Relaxed crystal structures

Bi3AsTe2 (C2/c), relaxed in r2SCAN+rVV10:
{"group": "C2/c", "cell": {"a": 8.386, "b": 12.779, "c": 7.219, "beta": 107.07}, "sites": [["Bi", "4c", 0.25, 0.25, 0], ["Bi", "8f", 0.2215, 0.0714, 0.4939], ["As", "4e", 0, 0.915, 0.25], ["Te", "4e", 0, 0.2476, 0.25], ["Te", "4e", 0, 0.5852, 0.25]]}

Au3SnBi2 (Cmcm), relaxed in r2SCAN+rVV10:
{"group": "Cmcm", "cell": {"a": 13.603, "b": 7.736, "c": 5.554}, "sites": [["Au", "4a", 0, 0, 0], ["Au", "8e", 0.3481, 0, 0], ["Sn", "4c", 0, 0.3241, 0.25], ["Bi", "8g", 0.1718, 0.8377, 0.25]]}

Au2Bi3 (P63/mmc), relaxed in r2SCANh:
{"group": "P6_3/mmc", "cell": {"a": 4.831, "c": 13.487}, "sites": [["Au", "4f", "1/3", "2/3", 0.1453], ["Bi", "2b", 0, 0, 0.25], ["Bi", "4f", "1/3", "2/3", 0.5758]]}

Ca3Au2Bi2 (Cmmm), relaxed in r2SCAN+rVV10:
{"group": "Cmmm", "cell": {"a": 4.47, "b": 22.611, "c": 3.651}, "sites": [["Ca", "2a", 0, 0, 0], ["Ca", "4i", 0, 0.1702, 0], ["Au", "4j", 0, 0.2856, 0.5], ["Bi", "4j", 0, 0.4166, 0.5]]}

Ca3Au2Bi2 (Immm), relaxed in r2SCAN+rVV10:
{"group": "Immm", "cell": {"a": 4.379, "b": 19.497, "c": 4.609}, "sites": [["Ca", "2c", 0.5, 0.5, 0], ["Ca", "4g", 0, 0.1784, 0], ["Bi", "4g", 0, 0.3474, 0], ["Au", "4h", 0, 0.4331, 0.5]]}

BaAu2Bi2 (P21/m), relaxed in r2SCAN+rVV10:
{"group": "P2_1/m", "cell": {"a": 5.071, "b": 4.848, "c": 11.528, "beta": 91.59}, "sites": [["Ba", "2e", 0.2229, 0.25, 0.2438], ["Au", "2e", 0.2481, 0.25, 0.6383], ["Au", "2e", 0.8325, 0.25, 0.0027], ["Bi", "2e", 0.3237, 0.25, 0.8787], ["Bi", "2e", 0.7459, 0.25, 0.5023]]}

AuBi (P63/mmc), relaxed in r2SCAN+rVV10:
{"group": "P6_3/mmc", "cell": {"a": 4.577, "c": 5.557}, "sites": [["Au", "2a", 0, 0, 0], ["Bi", "2c", "1/3", "2/3", 0.25]]}
